Relaxed point defects in ZnGa2GeN4 (Pmn21)

Each is one defect in a periodic cell, named by the atoms that it adds and removes. Nearby atoms may have rearranged, and its site needn't be the most stable one. Unless it was free, the lattice is the bulk crystal's, which may come from another functional.

Zn in place of one N atom (Ga16Ge8N31Zn9, charge -1), loosely relaxed in r2SCAN:
64
Lattice="6.3952 5.4794 -5.1858 6.3952 -5.4794 -5.1858 -6.3952 5.4794 -5.1858" pbc="T T T"
Ge 6.375 4.52 -12.975
Zn 3.165 4.624 -12.836
N 7.89 3.631 -12.331
N 4.848 3.693 -12.303
N 3.211 6.552 -12.247
Ge 3.217 0.89 -10.431
Zn 6.38 0.86 -10.396
Ga 4.791 3.626 -10.388
Ga 7.979 3.646 -10.395
Ge 3.19 6.45 -10.397
Ga 1.611 9.13 -10.374
Ge 9.591 0.923 -10.341
Ga 1.531 3.628 -10.251
N 1.658 1.703 -9.881
N 3.195 4.647 -9.863
N -0.118 4.553 -9.784
N 4.681 1.818 -9.72
N 8.067 1.82 -9.746
N 6.381 4.455 -9.663
N 1.682 7.305 -9.717
N 0 9.91 -9.658
N 9.689 -0.779 -9.632
Ga 1.712 1.637 -7.926
Ge -0.072 4.721 -7.881
Zn 3.566 4.754 -7.945
Zn 3.2 -1.003 -7.82
Ga -1.548 1.85 -7.79
Ga 4.776 1.79 -7.777
Ga 7.993 1.823 -7.803
Ge 6.443 4.521 -7.797
Ga 1.542 7.276 -7.772
Ga -1.686 7.39 -7.83
Ge 6.365 -0.932 -7.7
N 0.025 0.817 -7.245
N 6.406 0.877 -7.228
N -1.519 3.678 -7.151
N -0.138 6.496 -7.241
N 4.862 -1.881 -7.131
N 7.882 -1.832 -7.063
N 3.279 0.821 -7.064
N 4.933 3.631 -7.126
N 7.928 3.643 -7.134
Zn 1.686 3.699 -7.136
N -3.196 6.47 -7.097
N 3.181 6.478 -7.05
Zn 6.334 -4.632 -5.201
Ga 4.726 -1.819 -5.212
Zn 0.032 0.911 -5.205
Ge 3.154 0.926 -5.198
Zn 6.362 0.965 -5.216
Ga -1.549 3.658 -5.205
Ga 4.756 3.678 -5.181
Ga 1.662 3.69 -4.945
N -3.176 4.597 -4.657
N 3.148 -0.86 -4.625
N -1.677 1.817 -4.555
N 4.654 1.854 -4.578
N 4.703 -3.635 -4.546
N 1.674 1.778 -4.429
N -0.028 4.491 -4.361
Zn 3.202 -0.907 -2.611
Ga -1.588 1.825 -2.615
Ga 1.566 1.804 -2.509
N -0.044 0.807 -2.04

Zn in place of one N atom (Ga16Ge8N31Zn9, charge -3), loosely relaxed in r2SCAN:
64
Lattice="6.3952 5.4794 -5.1858 6.3952 -5.4794 -5.1858 -6.3952 5.4794 -5.1858" pbc="T T T"
Ge 6.338 4.445 -12.998
Zn 3.169 4.62 -12.826
N 7.874 3.593 -12.358
N 4.829 3.612 -12.326
N 3.191 6.568 -12.275
Ge 3.207 0.894 -10.406
Zn 6.386 0.859 -10.399
Ge 9.606 0.932 -10.352
Ga 4.822 3.63 -10.403
Ga 7.992 3.636 -10.425
Ge 3.229 6.466 -10.425
Ga 1.61 9.124 -10.379
Ga 1.602 3.665 -10.078
N 3.307 4.697 -9.953
N 1.651 1.689 -9.852
N 4.686 1.819 -9.721
N 8.071 1.824 -9.748
N 6.416 4.455 -9.677
N -0.116 4.563 -9.745
N 1.702 7.297 -9.729
N -0.015 9.891 -9.68
N 9.668 -0.776 -9.633
Ga 1.553 1.627 -7.852
Zn 3.455 4.76 -7.913
Zn 3.194 -1.006 -7.804
Ga 4.73 1.836 -7.775
Ga 7.979 1.844 -7.808
Ga -1.552 1.859 -7.781
Ge 6.451 4.538 -7.808
Ge -0.08 4.604 -7.807
Ga 1.569 7.202 -7.775
Ga -1.674 7.327 -7.843
Ge 6.401 -0.908 -7.686
N -0.08 0.699 -7.225
N 6.388 0.906 -7.23
Zn 1.744 3.688 -7.228
N -0.126 6.443 -7.24
N 4.894 -1.84 -7.134
N 3.242 0.829 -7.073
N -1.641 3.683 -7.14
N 4.991 3.653 -7.143
N 7.931 3.657 -7.134
N -3.198 6.463 -7.078
N 7.894 -1.811 -6.996
N 3.258 6.623 -7.025
Zn 6.339 -4.631 -5.202
Ga 4.758 -1.817 -5.214
Zn 0.044 0.923 -5.214
Ge 3.145 0.931 -5.211
Zn 6.371 0.952 -5.209
Ga -1.546 3.68 -5.209
Ga 4.721 3.685 -5.227
Ga 1.633 3.662 -5.048
N 3.155 -0.864 -4.649
N -1.654 1.853 -4.559
N 4.653 1.852 -4.594
N -3.182 4.598 -4.637
N 4.719 -3.63 -4.535
N 1.683 1.772 -4.397
N -0.012 4.497 -4.356
Zn 3.159 -0.89 -2.636
Ga -1.555 1.857 -2.621
Ga 1.584 1.844 -2.476
N -0.022 0.827 -2.044

Zn in place of one N atom (Ga16Ge8N31Zn9, charge +2, atomic moments summing to 0.7 μB), loosely relaxed in r2SCAN:
64
Lattice="6.3952 5.4794 -5.1858 6.3952 -5.4794 -5.1858 -6.3952 5.4794 -5.1858" pbc="T T T"
Ge 6.391 4.369 -12.983
N 4.842 3.56 -12.334
N 7.94 3.561 -12.334
N 3.209 6.481 -12.276
Ge 3.213 0.909 -10.394
Zn 6.392 0.894 -10.391
Ge 9.57 0.908 -10.395
Ga 4.781 3.619 -10.395
Ga 8.001 3.619 -10.396
Ga 1.598 3.699 -10.415
Ge 3.199 6.405 -10.398
Ga 1.614 9.109 -10.371
N 1.691 1.842 -9.794
N 3.211 4.629 -9.843
N 4.701 1.805 -9.731
N 8.081 1.805 -9.731
N -0.005 4.462 -9.671
N 1.693 7.279 -9.749
N -0.004 9.926 -9.678
N 6.391 4.388 -9.627
Ga -1.826 2.047 -7.917
Ga 1.817 2.046 -7.916
Zn 3.165 -0.911 -7.802
Ge 6.391 -0.94 -7.816
Zn 9.617 -0.911 -7.802
Ga 4.821 1.792 -7.798
Ga 7.962 1.792 -7.799
Ge -0.004 4.568 -7.812
Zn 3.254 4.615 -7.814
Ga -1.606 7.238 -7.812
Ga 1.598 7.239 -7.812
Ge 6.391 4.448 -7.729
N 4.875 -1.8 -7.157
N 7.907 -1.8 -7.156
N 6.392 0.825 -7.226
N -0.004 6.325 -7.236
N 3.179 1.002 -7.09
N 4.86 3.61 -7.126
N 7.923 3.61 -7.125
N -1.549 3.753 -7.144
N 1.541 3.753 -7.144
N -3.205 6.467 -7.07
N 3.196 6.467 -7.07
Zn -0.006 1.001 -6.739
Zn 6.392 -4.596 -5.183
Ga 4.788 -1.781 -5.231
Ge 3.188 0.926 -5.212
Zn 6.392 0.894 -5.197
Ga 4.774 3.629 -5.186
Ga -1.611 3.682 -5.196
Ga 1.602 3.682 -5.196
N 3.176 -0.85 -4.658
N 4.697 -3.638 -4.609
N 4.695 1.799 -4.563
N -3.209 4.622 -4.637
N 3.201 4.621 -4.637
N -1.704 1.845 -4.548
N 1.697 1.846 -4.547
N -0.005 4.464 -4.493
Zn -0.003 0.872 -4.419
Zn 3.132 -0.864 -2.628
Ga -1.651 1.864 -2.543
Ga 1.643 1.865 -2.543
N -0.004 0.828 -2.124

Zn in place of one N atom (Ga16Ge8N31Zn9, charge +4, atomic moments summing to 0.6 μB), relaxed in r2SCAN:
64
Lattice="6.3952 5.4794 -5.1858 6.3952 -5.4794 -5.1858 -6.3952 5.4794 -5.1858" pbc="T T T"
Ge 6.41 4.504 -12.963
Zn 3.321 4.654 -12.847
N 4.916 3.641 -12.294
N 7.919 3.659 -12.304
N 3.19 6.523 -12.232
Ge 3.228 0.931 -10.445
Zn 6.401 0.903 -10.383
Ge 9.584 0.969 -10.385
Ga 4.796 3.617 -10.363
Ga 8.001 3.636 -10.366
Ga 1.616 3.677 -10.445
Ge 3.166 6.443 -10.37
Ga 1.587 9.141 -10.371
N 1.678 1.83 -9.863
N 3.186 4.632 -9.838
N 4.704 1.803 -9.746
N 8.073 1.812 -9.727
N 0.004 4.492 -9.736
N 1.669 7.322 -9.723
N 6.393 4.402 -9.63
N 0.009 9.969 -9.639
Ga 1.669 1.513 -8.032
Ga -1.652 1.795 -7.854
Ge -0.081 4.669 -7.916
Zn 3.387 4.685 -7.863
Zn 3.186 -0.932 -7.781
Ga 4.804 1.824 -7.811
Ga 7.978 1.815 -7.788
Ge 6.406 4.501 -7.767
Ga -1.619 7.327 -7.819
Ga 1.594 7.326 -7.793
Ge 6.315 -0.903 -7.74
N 7.909 -1.825 -7.269
N 0.003 0.885 -7.219
N 6.378 0.862 -7.224
N -0.006 6.355 -7.233
N 4.849 -1.839 -7.133
N 3.196 1.018 -7.088
N -1.397 3.604 -7.089
N 4.874 3.633 -7.129
N 7.921 3.636 -7.123
N -3.196 6.472 -7.12
N 3.166 6.467 -7.068
Zn 0.478 2.789 -6.272
Zn 6.343 -4.601 -5.222
Ga 4.754 -1.809 -5.203
Ge 3.186 0.95 -5.214
Zn 6.385 0.962 -5.21
Ga 4.825 3.661 -5.192
Zn -0.114 0.742 -5.073
Ga -1.691 3.686 -5.104
N 4.702 -3.621 -4.574
N 3.184 -0.82 -4.628
N 4.675 1.844 -4.56
N 1.62 1.86 -4.62
N -3.234 4.663 -4.628
N 3.323 4.706 -4.565
N -1.704 1.836 -4.536
N -0.014 4.469 -4.464
Ga 1.764 3.772 -4.404
Zn 3.155 -0.903 -2.614
Ga 1.544 1.741 -2.553
Ga -1.613 1.818 -2.587
N -0.038 0.813 -2.058

Zn in place of one N atom (Ga16Ge8N31Zn9, charge -2, atomic moments summing to 0.7 μB), loosely relaxed in r2SCAN:
64
Lattice="6.3952 5.4794 -5.1858 6.3952 -5.4794 -5.1858 -6.3952 5.4794 -5.1858" pbc="T T T"
Ge 6.354 4.483 -12.985
Zn 3.165 4.621 -12.841
N 7.881 3.616 -12.342
N 4.835 3.654 -12.312
N 3.2 6.556 -12.258
Ge 3.213 0.89 -10.419
Zn 6.384 0.86 -10.396
Ga 4.8 3.63 -10.391
Ga 7.984 3.643 -10.407
Ge 3.205 6.453 -10.407
Ga 1.61 9.128 -10.377
Ge 9.599 0.932 -10.348
Ga 1.558 3.64 -10.183
N 1.655 1.693 -9.867
N 3.241 4.667 -9.898
N -0.116 4.559 -9.765
N 4.684 1.818 -9.721
N 8.069 1.824 -9.745
N 6.395 4.456 -9.67
N 1.69 7.302 -9.721
N -0.008 9.9 -9.667
Ga 1.629 1.627 -7.885
Zn 3.511 4.764 -7.914
Zn 3.198 -1.005 -7.811
Ga 4.754 1.811 -7.776
Ga 7.986 1.835 -7.803
Ga -1.553 1.854 -7.783
Ge 6.447 4.531 -7.802
Ge -0.066 4.665 -7.843
Ga 1.556 7.247 -7.772
Ga -1.679 7.359 -7.836
Ge 6.383 -0.919 -7.696
N -0.031 0.756 -7.234
N 6.398 0.891 -7.229
Zn 1.726 3.688 -7.189
N -0.129 6.471 -7.241
N 4.88 -1.86 -7.133
N 3.26 0.825 -7.068
N 4.966 3.641 -7.135
N -1.573 3.682 -7.148
N 7.932 3.653 -7.135
N -3.194 6.465 -7.087
N 7.888 -1.822 -7.035
N 3.224 6.564 -7.038
Zn 6.336 -4.632 -5.201
Ga 4.742 -1.817 -5.213
Zn 0.037 0.916 -5.207
Ge 3.149 0.929 -5.204
Zn 6.366 0.958 -5.213
Ga -1.548 3.666 -5.208
Ga 4.741 3.681 -5.205
Ga 1.645 3.671 -5.006
N 3.152 -0.861 -4.638
N -1.668 1.832 -4.558
N 4.653 1.854 -4.585
N -3.178 4.596 -4.646
N 4.712 -3.631 -4.538
N 3.281 4.702 -4.456
N 1.678 1.773 -4.412
N -0.02 4.492 -4.361
Zn 3.186 -0.9 -2.624
Ga -1.57 1.842 -2.619
Ga 1.578 1.822 -2.492
N -0.032 0.818 -2.041

Zn in place of one Ga atom (Ga15Ge8N32Zn9, charge -1), relaxed in r2SCAN:
64
Lattice="6.3952 5.4794 -5.1858 6.3952 -5.4794 -5.1858 -6.3952 5.4794 -5.1858" pbc="T T T"
Ge 6.379 4.546 -12.957
Zn 3.197 4.582 -12.959
N 4.87 3.634 -12.315
N 7.898 3.648 -12.32
N 3.185 6.495 -12.246
Zn 0.007 0.901 -10.364
Ge 3.183 0.947 -10.38
Zn 6.389 0.899 -10.371
Ge 9.594 0.939 -10.375
Ga 1.601 3.646 -10.37
Ga 4.787 3.654 -10.372
Ga 7.998 3.661 -10.376
Ge 3.196 6.42 -10.376
Ga 1.6 9.143 -10.365
N 1.678 1.827 -9.796
N 3.197 4.639 -9.818
N 4.705 1.826 -9.724
N 8.081 1.829 -9.728
N -0.001 4.474 -9.651
N 6.393 4.462 -9.651
N 1.686 7.31 -9.723
N -0.006 9.945 -9.65
Zn 3.191 -0.885 -7.773
Ge 6.395 -0.938 -7.781
Ga -1.585 1.81 -7.774
Zn 1.589 1.816 -7.787
Ga 4.788 1.813 -7.772
Ga 7.986 1.823 -7.781
Ge 0.014 4.539 -7.771
Ge 6.391 4.538 -7.781
Zn -3.195 4.574 -7.776
Zn 3.186 4.574 -7.774
Ga -1.6 7.296 -7.783
Ga 1.588 7.3 -7.776
N -0.058 0.811 -7.198
N 6.403 0.846 -7.224
N -0.009 6.334 -7.223
N 4.89 -1.834 -7.129
N 7.906 -1.824 -7.14
N -1.51 3.648 -7.134
N 1.518 3.712 -7.114
N 4.884 3.652 -7.132
N 7.902 3.651 -7.128
N -3.194 6.477 -7.074
N 3.199 6.502 -7.059
N 3.247 0.976 -7.043
Ga 4.793 -1.819 -5.182
Zn 0.004 0.9 -5.196
Ge 3.202 0.936 -5.202
Zn 6.393 0.898 -5.183
Ga -1.606 3.661 -5.19
Ga 1.599 3.658 -5.202
Ga 4.789 3.657 -5.185
N 3.194 -0.85 -4.622
N -3.199 4.636 -4.633
N 3.199 4.638 -4.624
N 4.705 -3.65 -4.54
N -1.692 1.833 -4.537
N 1.691 1.829 -4.537
N 4.71 1.831 -4.537
N -0.006 4.471 -4.465
Ga -1.593 1.822 -2.594
Ga 1.598 1.82 -2.592
N -0.003 0.841 -2.046

Zn in place of one Ge atom (Ga16Ge7N32Zn9, charge -2), relaxed in r2SCAN:
64
Lattice="6.3952 5.4794 -5.1858 6.3952 -5.4794 -5.1858 -6.3952 5.4794 -5.1858" pbc="T T T"
Ge 6.394 4.546 -12.963
N 4.871 3.679 -12.319
N 7.918 3.679 -12.319
N 3.178 6.462 -12.246
Zn -0.001 0.905 -10.36
Ge 3.195 0.942 -10.375
Zn 6.394 0.889 -10.401
Ge 9.593 0.941 -10.375
Ga 1.57 3.668 -10.373
Ga 4.783 3.658 -10.378
Ga 8.005 3.658 -10.378
Zn -0.001 6.363 -10.358
Ge 3.192 6.411 -10.376
Ga 1.612 9.144 -10.373
N -0.001 4.488 -9.781
N 3.195 4.629 -9.818
N 1.685 1.824 -9.727
N 4.698 1.837 -9.717
N 8.09 1.837 -9.717
N 6.394 4.462 -9.655
N 1.695 7.322 -9.728
N -0.001 9.945 -9.654
Zn 3.206 -0.903 -7.78
Ge 6.394 -0.947 -7.782
Zn 9.583 -0.903 -7.78
Ga -1.604 1.846 -7.765
Ga 1.603 1.846 -7.765
Ga 4.797 1.822 -7.776
Ga 7.992 1.822 -7.777
Ge 6.394 4.536 -7.782
Zn -3.163 4.567 -7.77
Zn -0.001 4.556 -7.788
Zn 3.16 4.567 -7.77
Ga -1.566 7.3 -7.769
Ga 1.565 7.3 -7.769
N 4.876 -1.845 -7.155
N 7.912 -1.845 -7.155
N -0.001 0.844 -7.228
N 6.395 0.85 -7.245
N -0.001 6.447 -7.184
N 3.216 0.982 -7.06
N -1.606 3.593 -7.097
N 1.604 3.593 -7.097
N 4.892 3.653 -7.132
N 7.897 3.653 -7.132
N -3.195 6.496 -7.06
N 3.194 6.496 -7.06
Ga 4.823 -1.811 -5.187
Zn -0.001 0.899 -5.192
Ge 3.202 0.931 -5.19
Ga -1.603 3.646 -5.219
Ga 1.601 3.646 -5.219
Ga 4.781 3.664 -5.188
N 3.198 -0.851 -4.632
N -3.199 4.643 -4.62
N 3.197 4.643 -4.62
N 4.708 -3.656 -4.542
N -1.687 1.807 -4.531
N 1.686 1.807 -4.531
N 4.698 1.842 -4.542
N -0.001 4.461 -4.467
Ga -1.602 1.812 -2.596
Ga 1.601 1.812 -2.596
N -0.001 0.838 -2.035

Zn in place of one Ge atom (Ga16Ge7N32Zn9, charge -1, atomic moments summing to 0.8 μB), relaxed in r2SCAN:
64
Lattice="6.3952 5.4794 -5.1858 6.3952 -5.4794 -5.1858 -6.3952 5.4794 -5.1858" pbc="T T T"
Ge 6.394 4.538 -12.963
N 4.869 3.678 -12.319
N 7.924 3.686 -12.319
N 3.177 6.467 -12.243
Zn -0.001 0.904 -10.365
Ge 3.201 0.943 -10.379
Zn 6.395 0.9 -10.395
Ge 9.587 0.942 -10.378
Ga 1.571 3.664 -10.382
Ga 4.783 3.66 -10.378
Ga 8.006 3.66 -10.377
Zn 0.001 6.368 -10.36
Ge 3.188 6.41 -10.371
Ga 1.611 9.144 -10.367
N -0.003 4.488 -9.773
N 3.188 4.627 -9.81
N 1.687 1.823 -9.732
N 4.7 1.838 -9.718
N 8.09 1.838 -9.717
N 6.394 4.461 -9.655
N 1.693 7.323 -9.727
N 0 9.948 -9.654
Zn 3.207 -0.896 -7.782
Ge 6.394 -0.942 -7.777
Zn 9.583 -0.902 -7.781
Ga -1.606 1.811 -7.779
Ga 1.591 1.813 -7.781
Ga 4.799 1.821 -7.781
Ga 7.989 1.819 -7.78
Ge 6.395 4.545 -7.788
Zn -3.15 4.574 -7.774
Zn -0.008 4.581 -7.815
Zn 3.151 4.578 -7.773
Ga -1.561 7.306 -7.772
Ga 1.567 7.314 -7.771
N 4.876 -1.84 -7.157
N 7.911 -1.844 -7.157
N -0.005 0.84 -7.225
N 6.393 0.854 -7.24
N 0.008 6.435 -7.182
N 3.209 1 -7.059
N -1.567 3.577 -7.09
N 1.568 3.583 -7.088
N 4.878 3.659 -7.133
N 7.911 3.657 -7.133
N -3.186 6.488 -7.066
N 3.189 6.49 -7.064
Ga 4.822 -1.819 -5.196
Zn -0.002 0.895 -5.188
Ge 3.205 0.932 -5.184
Ga -1.597 3.642 -5.189
Ga 1.594 3.645 -5.183
Ga 4.785 3.664 -5.181
N 3.206 -0.851 -4.625
N -3.193 4.641 -4.63
N 3.193 4.639 -4.63
N 4.705 -3.659 -4.545
N -1.689 1.805 -4.531
N 1.687 1.806 -4.533
N 4.703 1.841 -4.541
N -0.002 4.468 -4.465
Ga -1.603 1.813 -2.596
Ga 1.603 1.811 -2.596
N 0 0.842 -2.035

Ga in place of one N atom (Ga17Ge8N31Zn8, charge +2), loosely relaxed in r2SCAN:
64
Lattice="6.3952 5.4794 -5.1858 6.3952 -5.4794 -5.1858 -6.3952 5.4794 -5.1858" pbc="T T T"
Zn 3.237 4.559 -12.985
Ge 6.396 4.322 -12.948
N 4.83 3.518 -12.33
N 7.958 3.514 -12.33
N 3.23 6.483 -12.276
Ge 3.201 0.903 -10.389
Zn 6.391 0.893 -10.395
Ge 9.58 0.903 -10.389
Ga 4.78 3.603 -10.4
Ga 8.002 3.602 -10.4
Ga 1.595 3.702 -10.42
Ge 3.205 6.402 -10.397
Ga 1.609 9.102 -10.365
Zn -0.005 0.871 -10.343
N 1.687 1.849 -9.777
N 3.216 4.625 -9.848
N 4.696 1.794 -9.724
N 8.085 1.793 -9.724
N -0.004 4.462 -9.667
N 1.699 7.269 -9.749
N -0.004 9.91 -9.663
N 6.391 4.38 -9.627
Ga -1.859 2.131 -7.907
Ga 1.857 2.129 -7.91
Zn 3.152 -0.922 -7.799
Ge 6.391 -0.939 -7.816
Ga 4.823 1.787 -7.796
Ga 7.962 1.788 -7.796
Ge -0.006 4.584 -7.807
Zn 3.281 4.633 -7.819
Ga -1.62 7.219 -7.808
Ga 1.615 7.217 -7.808
Ge 6.391 4.45 -7.728
N 4.876 -1.796 -7.158
N 7.907 -1.796 -7.159
N 6.392 0.824 -7.219
N -0.003 6.332 -7.237
N 3.158 1.003 -7.091
N 4.862 3.602 -7.122
N 7.92 3.603 -7.122
N -1.576 3.821 -7.137
N 1.562 3.813 -7.137
N -3.229 6.469 -7.061
N 3.222 6.464 -7.062
Ga -0.007 0.97 -6.891
Ga 4.79 -1.777 -5.234
Ge 3.182 0.923 -5.212
Zn 6.392 0.895 -5.19
Ga 4.779 3.622 -5.178
Ga -1.614 3.692 -5.196
Ga 1.605 3.692 -5.195
N 3.17 -0.853 -4.663
N 4.698 -3.629 -4.591
N 1.691 1.848 -4.551
N 4.688 1.789 -4.564
N -3.217 4.619 -4.629
N 3.208 4.618 -4.63
Zn -0.004 0.862 -4.488
N -1.7 1.848 -4.549
N -0.004 4.466 -4.492
Zn 3.102 -0.842 -2.636
Ga -1.636 1.864 -2.543
Ga 1.628 1.865 -2.544
N -0.004 0.826 -2.114

Ga in place of one N atom (Ga17Ge8N31Zn8, charge +4), loosely relaxed in r2SCAN:
64
Lattice="6.3952 5.4794 -5.1858 6.3952 -5.4794 -5.1858 -6.3952 5.4794 -5.1858" pbc="T T T"
Ge 6.397 4.517 -12.957
Zn 3.201 4.556 -12.938
N 4.886 3.628 -12.324
N 7.908 3.628 -12.325
N 3.201 6.448 -12.253
Ge 3.166 0.923 -10.399
Ge 9.627 0.924 -10.399
Ga 1.693 3.597 -10.437
Ga 4.803 3.656 -10.39
Ga 7.991 3.656 -10.391
Ge 3.18 6.373 -10.394
Ga 1.64 9.198 -10.322
Zn 6.397 0.911 -10.212
N 4.68 1.817 -9.812
N 8.113 1.818 -9.812
N 3.186 4.607 -9.792
N 1.661 1.829 -9.714
N 1.584 7.195 -9.73
N 6.397 4.446 -9.648
N 0.002 9.932 -9.644
Ga -0.002 5.743 -9.479
Ga 4.705 1.784 -7.905
Ga 8.088 1.785 -7.904
Ge 6.397 -0.973 -7.808
Zn 3.2 -0.924 -7.751
Ga -1.58 1.749 -7.769
Ga 1.583 1.749 -7.769
Zn 3.225 4.538 -7.762
Ge 6.397 4.508 -7.784
Ga -1.659 7.307 -7.725
Ga 1.662 7.307 -7.727
N 6.397 0.848 -7.472
N 0.002 6.25 -7.398
N 4.897 -1.864 -7.154
N 7.898 -1.864 -7.155
N 0.002 0.807 -7.202
Ge 0.002 4.421 -7.223
N 3.198 0.969 -7.067
N -1.573 3.572 -7.076
N 1.577 3.573 -7.075
N 4.925 3.557 -7.089
N 7.871 3.558 -7.09
N -3.22 6.431 -7.073
N 3.222 6.432 -7.074
Zn 6.393 1.975 -5.922
Zn 6.396 -4.602 -5.192
Ga 4.709 -1.881 -5.248
Zn 0.001 0.876 -5.172
Ge 3.217 0.893 -5.207
Ga -1.664 3.589 -5.096
Ga 1.666 3.589 -5.095
Ga 4.758 3.721 -5.135
N 3.212 -0.872 -4.607
N -3.201 4.636 -4.59
N 3.203 4.636 -4.591
N 4.737 -3.65 -4.528
N 4.813 1.714 -4.542
N -1.727 1.773 -4.525
N 1.729 1.773 -4.525
N 0.001 4.416 -4.527
Zn 3.174 -0.942 -2.577
Ga -1.575 1.76 -2.596
Ga 1.577 1.759 -2.596
N 0.001 0.796 -2.028

Ga in place of one N atom (Ga17Ge8N31Zn8, charge +6), loosely relaxed in r2SCAN:
64
Lattice="6.3952 5.4794 -5.1858 6.3952 -5.4794 -5.1858 -6.3952 5.4794 -5.1858" pbc="T T T"
Ge 6.414 4.49 -12.952
Zn 3.359 4.697 -12.839
N 4.914 3.655 -12.281
N 7.925 3.652 -12.306
N 3.221 6.561 -12.256
Zn 6.413 0.891 -10.393
Ge 3.19 0.972 -10.447
Ge 9.608 0.965 -10.412
Ga 4.785 3.562 -10.362
Ga 8.026 3.586 -10.38
Ga 1.634 3.714 -10.442
Ge 3.196 6.463 -10.408
Ga 1.562 9.139 -10.363
N 3.219 4.656 -9.853
N 4.7 1.76 -9.754
N 1.656 1.876 -9.841
N -0.001 4.519 -9.764
N 8.09 1.777 -9.749
N 1.705 7.324 -9.736
N 6.405 4.24 -9.577
N 0.006 9.99 -9.625
Ga 1.65 1.457 -8.029
Ge -0.234 4.795 -8.006
Ga -1.625 1.796 -7.903
Zn 3.465 4.716 -7.892
Zn 3.173 -0.915 -7.753
Ge 6.321 -0.901 -7.756
Ga 4.8 1.817 -7.822
Ga 7.993 1.81 -7.816
Ga 1.619 7.327 -7.814
Ga -1.64 7.37 -7.826
Ge 6.404 4.458 -7.728
N 7.921 -1.812 -7.292
N 6.388 0.861 -7.263
N 4.849 -1.829 -7.173
N 0.017 0.909 -7.166
N -0.006 6.387 -7.238
N 3.185 1.044 -7.091
N 4.87 3.613 -7.114
N 7.93 3.618 -7.106
N -3.205 6.483 -7.126
N 3.19 6.475 -7.099
N -1.137 3.532 -7.018
Ga 0.139 2.591 -5.838
Zn 6.401 0.996 -5.256
Zn 6.346 -4.589 -5.238
Ga 4.756 -1.805 -5.248
Ge 3.193 0.96 -5.233
Ga 4.83 3.663 -5.187
Ga -1.791 3.818 -5.065
Zn -0.138 0.49 -5.002
N 4.717 -3.601 -4.602
N 3.19 -0.817 -4.646
N 4.675 1.845 -4.562
N -1.615 1.888 -4.612
N 1.605 1.883 -4.639
N -3.312 4.717 -4.605
N 3.361 4.724 -4.563
N 0.006 4.408 -4.511
Ga 1.829 3.796 -4.332
Zn 3.022 -0.836 -2.671
Ga -1.59 1.831 -2.609
Ga 1.526 1.75 -2.539
N -0.04 0.795 -2.082

Ga in place of one N atom (Ga17Ge8N31Zn8, charge -2), loosely relaxed in r2SCAN:
64
Lattice="6.3952 5.4794 -5.1858 6.3952 -5.4794 -5.1858 -6.3952 5.4794 -5.1858" pbc="T T T"
Ge 6.345 4.457 -12.993
Zn 3.183 4.62 -12.844
N 4.838 3.619 -12.322
N 7.877 3.608 -12.346
N 3.189 6.556 -12.268
Ge 3.21 0.901 -10.402
Zn 6.384 0.868 -10.397
Ge 9.605 0.933 -10.355
Ga 4.815 3.633 -10.397
Ga 7.991 3.639 -10.412
Ge 3.216 6.459 -10.417
Ga 1.609 9.126 -10.379
Ga 1.59 3.66 -10.215
N 3.269 4.678 -9.943
N 1.657 1.723 -9.845
N 4.688 1.822 -9.719
N 8.071 1.821 -9.747
N -0.089 4.543 -9.743
N 6.408 4.458 -9.673
N 1.698 7.3 -9.724
N -0.009 9.902 -9.675
Ga 1.559 1.607 -7.867
Zn 3.474 4.766 -7.922
Zn 3.194 -0.993 -7.799
Ga -1.568 1.85 -7.783
Ga 4.747 1.829 -7.774
Ga 7.98 1.84 -7.805
Ge 6.448 4.536 -7.803
Ge -0.092 4.612 -7.824
Ga 1.572 7.233 -7.774
Ga -1.667 7.328 -7.833
Ge 6.383 -0.905 -7.696
N -0.071 0.721 -7.23
N 6.39 0.899 -7.222
Ga 1.747 3.689 -7.178
N -0.109 6.429 -7.245
N 4.887 -1.84 -7.128
N 7.892 -1.815 -7.051
N 3.236 0.852 -7.072
N 4.984 3.65 -7.141
N -1.616 3.678 -7.144
N 7.932 3.654 -7.135
N -3.196 6.465 -7.073
N 3.249 6.608 -7.033
Zn 6.344 -4.625 -5.201
Ga 4.759 -1.821 -5.208
Zn 0.036 0.915 -5.209
Ge 3.155 0.927 -5.205
Zn 6.374 0.95 -5.202
Ga -1.562 3.674 -5.206
Ga 4.742 3.681 -5.218
Ga 1.62 3.661 -4.971
N 3.164 -0.863 -4.644
N -1.662 1.843 -4.559
N 4.659 1.849 -4.586
N -3.188 4.606 -4.636
N 4.718 -3.633 -4.535
N 3.271 4.695 -4.466
N 1.683 1.767 -4.408
N -0.03 4.502 -4.361
Zn 3.165 -0.893 -2.628
Ga -1.558 1.855 -2.618
Ga 1.584 1.824 -2.491
N -0.02 0.827 -2.04
